Relaxed structures from a DFT study of NH3 adsorbed on AlN(0001), with three F for every four top Al atoms

They can include metastable forms and reference structures, such as a clean host or a free molecule. Learned potentials proposed many of the starting structures, and made any amorphous part.

A slab (Al48F9H12N49), relaxed in r2SCAN+rVV10 with the first 57 atoms held:
118
Lattice="10.7517 0 0 -5.3759 9.3113 0 0 0 28" pbc="T T F"
H 1.787 0.009 5
H -0.885 1.552 5
H 1.787 3.095 5
H 7.163 3.113 5
H 4.49 4.655 5
H 1.787 6.216 5
H 7.163 6.198 5
H -0.885 7.759 5
H 1.787 9.302 5
N 7.169 0.002 6.022
N 4.48 1.552 6.022
N 9.854 1.552 6.023
N 1.793 3.105 6.023
N 7.169 3.102 6.022
N -0.896 4.656 6.022
N 4.478 4.656 6.023
N -3.583 6.209 6.022
N 1.793 6.206 6.023
N -0.898 7.759 6.023
N 4.48 7.759 6.022
N -3.583 9.309 6.023
Al 3.621 0.064 6.586
Al 0.896 1.552 6.617
Al 6.199 1.552 6.586
Al 3.621 3.04 6.586
Al -1.755 3.167 6.586
Al 0.823 4.655 6.586
Al 6.272 4.656 6.617
Al -1.755 6.144 6.586
Al 3.621 6.271 6.586
Al 0.896 7.759 6.617
Al 6.199 7.759 6.586
Al 3.621 9.248 6.586
N 3.584 0 8.481
N 8.96 0 8.481
N 0.896 1.552 8.481
N 6.272 1.552 8.481
N -1.792 3.104 8.481
N 3.584 3.104 8.481
N 0.896 4.656 8.481
N 6.272 4.656 8.481
N -1.792 6.207 8.481
N 3.584 6.207 8.481
N -4.48 7.759 8.481
N 0.896 7.759 8.481
Al 1.792 0 9.069
Al 7.168 0 9.069
Al -0.896 1.552 9.069
Al 4.48 1.552 9.069
Al 1.792 3.104 9.069
Al 7.168 3.104 9.069
Al -0.896 4.656 9.069
Al 4.48 4.656 9.069
Al -3.584 6.207 9.069
Al 1.792 6.207 9.069
Al -0.896 7.759 9.069
Al 4.48 7.759 9.069
N 1.789 0.011 10.948
N 4.495 1.574 10.919
N 1.781 3.087 10.93
N -0.927 4.645 10.924
N 4.491 4.674 10.933
N 7.154 6.226 10.95
N -0.869 7.735 10.938
N -0.879 1.541 10.978
N 7.161 3.095 10.956
N 1.801 6.214 10.964
N 4.488 7.768 10.98
N 1.774 9.297 10.998
Al 3.607 0.004 11.453
Al 3.582 3.126 11.499
Al 0.869 4.644 11.48
Al -1.808 6.199 11.541
Al 0.914 1.549 11.631
Al 6.258 1.556 11.604
Al 8.951 3.089 11.57
Al 6.278 4.663 11.565
Al 3.604 6.209 11.589
Al 0.894 7.734 11.639
Al -4.468 7.784 11.622
Al 3.578 9.31 11.611
N 3.686 0.014 13.256
N 3.57 3.155 13.341
N 0.816 4.621 13.305
N 8.941 3.079 13.449
N 6.292 4.668 13.424
N -1.819 6.192 13.409
N 8.932 0.004 13.5
N 6.208 1.568 13.53
N 3.615 6.19 13.494
N -4.432 7.831 13.542
N 0.968 1.565 13.579
N 0.874 7.661 13.627
Al 4.355 1.593 13.956
Al 1.84 3.221 14.021
Al -0.921 4.649 13.984
Al 1.821 6.015 14.024
Al -1.015 7.758 13.994
Al 2.033 0.019 14.138
Al -0.878 1.548 14.094
Al 7.155 3.12 14.073
Al 4.522 4.607 14.074
Al -3.583 6.216 14.1
Al 4.493 7.777 14.116
Al 1.759 9.301 14.147
F 3.119 1.4 15.293
F 2.204 4.624 15.288
F -2.198 8.122 15.326
F 4.807 3.957 15.615
F -0.761 4.751 15.65
F 7.114 5.917 15.749
F 6.946 0.12 15.805
F -0.902 1.646 15.77
F 4.405 7.698 15.774
N 7.382 3.129 16.01
H 8.277 2.717 16.289
H 7.351 4.104 16.328
H 6.645 2.63 16.502
